Relaxed surfaces of CdGeAs2 (I-42d)

Miller indices refer to the conventional cell with roughly a = 6.0 Å, c = 11.3 Å. A slab's termination, or an adsorbate's site, needn't be the most stable one. Unless it was free, the lattice is the bulk crystal's, which may come from another functional.

A (110) slab (12 As, 6 Cd and 6 Ge atoms), relaxed in r2SCAN:
24
Lattice="7.0573 0 0 -1.9875 6.7716 0 0 0 25.1967" pbc="T T F"
As -0.967 5.822 6.807
As 3.685 2.789 7.318
Cd 3.222 0.155 7.74
Ge 5.894 3.73 7.799
Cd -1.877 6.599 9.224
As 0.264 2.509 9.291
Ge 2.581 3.328 9.425
As 2.685 5.771 9.619
As 3.653 2.385 11.432
Cd -0.94 3.326 11.549
As -0.711 5.976 11.571
Ge 1.627 6.71 11.612
Cd 2.588 3.326 13.648
As 2.818 5.976 13.625
Ge -1.902 6.71 13.585
As 0.124 2.385 13.765
As -0.844 5.771 15.578
Ge -0.948 3.328 15.772
As 3.793 2.509 15.906
Cd 1.651 6.599 15.973
Ge 2.365 3.73 17.398
Cd 6.751 0.155 17.457
As 0.157 2.789 17.879
As 2.562 5.822 18.39

A (102) slab (20 As, 10 Cd and 10 Ge atoms), relaxed in r2SCAN:
40
Lattice="5.9815 0 0 0 16.4553 0 0 0 22.83" pbc="T T F"
As 4.477 2.315 6.859
As 4.114 14.33 7.024
As 4.733 6.129 7.125
As 4.395 9.956 7.331
Cd 5.53 16.449 7.612
Cd 5.625 12.317 7.678
Ge 5.664 4.028 7.857
Ge 5.759 8.1 8
Cd 3.234 1.894 9.241
Ge 3.15 14.282 9.213
Cd 3.135 5.96 9.318
As 1.746 12.24 9.281
As 1.624 16.22 9.293
As 1.668 8.166 9.397
Ge 3.062 10.198 9.375
As 1.464 3.927 9.466
Cd 0.051 12.174 11.307
As 4.563 14.364 11.266
Ge 0.173 16.249 11.274
As 4.78 1.822 11.415
As 4.412 10.05 11.415
Cd 0.051 7.926 11.523
Ge 0.173 3.851 11.556
As 4.563 5.736 11.564
As 1.668 11.933 13.433
As 1.464 16.172 13.364
As 1.624 3.88 13.537
As 1.746 7.86 13.549
Ge 3.062 9.902 13.455
Cd 3.135 14.139 13.512
Cd 3.234 1.751 13.589
Ge 3.15 5.817 13.617
Ge 5.759 12 14.83
Ge 5.664 16.071 14.973
Cd 5.53 3.651 15.218
Cd 5.625 7.783 15.152
As 4.395 10.143 15.499
As 4.733 13.971 15.705
As 4.114 5.77 15.806
As 4.477 1.329 15.971

A (103) slab (32 As, 16 Cd and 16 Ge atoms), relaxed in r2SCAN:
64
Lattice="5.9815 0 0 0 21.2054 0 0 0 27.1284" pbc="T T F"
As 2.42 5.799 7.692
As 4.35 21.047 7.785
As 1.489 9.896 8.085
Ge 5.326 18.826 8.25
As 1.108 14.36 8.374
Ge 2.922 7.99 8.547
Cd 5.547 1.962 8.652
As 4.089 4.342 8.849
Cd 2.64 12.248 8.751
As 1.589 18.819 9.083
Cd 0.245 5.809 9.339
Cd 2.62 16.275 9.273
Ge 2.923 20.809 9.729
As 4.797 7.964 9.964
Ge 0.143 9.98 10.148
As 1.65 1.664 10.277
As 4.746 11.978 10.345
Ge 0.139 14.009 10.552
Ge 3.035 3.625 10.955
As 4.585 15.909 11.023
Cd 0.005 18.171 11.203
As 1.522 5.398 11.594
As 4.306 20.224 11.689
Cd 3.071 7.504 11.97
Cd 0.025 0.969 12.247
As 1.431 9.56 12.188
Cd 3.168 11.568 12.442
As 1.574 13.701 12.545
As 4.528 3.09 12.821
Ge 3.086 15.577 12.941
As 1.726 17.637 13.185
Ge 0.015 4.954 13.447
Ge 3.005 19.674 13.681
As 4.717 6.99 13.944
Ge 0.095 9.051 14.188
As 1.537 0.333 14.308
As 4.565 10.927 14.584
Cd 0.177 13.06 14.687
Cd 3.016 2.454 14.881
As 4.422 15.068 14.94
Cd 0.08 17.123 15.158
As 1.315 4.403 15.439
As 4.513 19.229 15.534
Cd 2.995 6.457 15.926
As 1.594 8.719 16.106
Ge 0.044 21.003 16.174
Ge 3.13 10.619 16.576
As 1.755 12.65 16.784
As 4.64 1.758 16.851
Ge 3.134 14.648 16.981
As 1.807 16.664 17.164
Ge 5.914 3.819 17.4
Cd 3.236 18.819 17.79
Cd 5.61 8.352 17.855
As 4.58 5.809 18.045
As 1.098 20.286 18.28
Cd 5.631 12.38 18.377
Cd 2.556 1.46 18.476
Ge 5.913 16.638 18.581
As 4.099 10.268 18.754
Ge 2.335 5.802 18.879
As 4.48 14.732 19.044
As 1.359 3.581 19.343
As 5.41 18.828 19.436

A (116) slab (24 As, 12 Cd and 12 Ge atoms), relaxed in r2SCAN with the first 16 atoms held:
48
Lattice="8.4592 0 0 0 13.8895 0 0 0 23.4611" pbc="T T F"
Cd 0 6.162 10.631
Ge 4.23 6.162 10.631
Cd 2.115 13.107 10.631
Ge 6.344 13.107 10.631
As 1.993 1.834 11.011
As 0.121 8.779 11.011
As 6.466 1.612 11.11
As 4.108 8.557 11.11
Ge 0 2.298 12.351
Cd 4.23 2.298 12.351
Ge 2.115 9.243 12.351
Cd 6.344 9.243 12.351
As 4.351 4.915 12.732
As 6.223 11.86 12.732
As 8.338 4.693 12.83
As 2.236 11.638 12.83
As 0.224 2.911 7.266
As 1.891 9.856 7.266
As 4.08 2.547 7.499
As 6.494 9.491 7.499
Ge 5.173 0.483 7.635
Ge 5.401 7.427 7.635
Cd 8.006 0.478 7.72
Cd 2.568 7.422 7.72
Cd 6.468 3.169 8.748
Cd 4.106 10.113 8.748
Ge 2.057 2.996 8.824
Ge 0.057 9.941 8.824
As 6.219 5.793 9.291
As 4.355 12.738 9.291
As 2.223 5.425 9.395
As 8.351 12.37 9.395
Ge 6.277 5.227 14.117
Cd 2.112 5.319 14.13
Ge 4.297 12.171 14.117
Cd 0.002 12.264 14.13
As 0.331 1.08 14.528
As 1.783 8.025 14.528
As 4.4 0.701 14.561
As 6.174 7.646 14.561
Ge 2.526 1.933 15.264
Ge 8.048 8.878 15.264
Cd 6.54 2.051 15.485
Cd 4.033 8.996 15.485
As 3.07 4.003 16.299
As 5.535 4.285 16.32
As 7.503 10.948 16.299
As 5.039 11.23 16.32
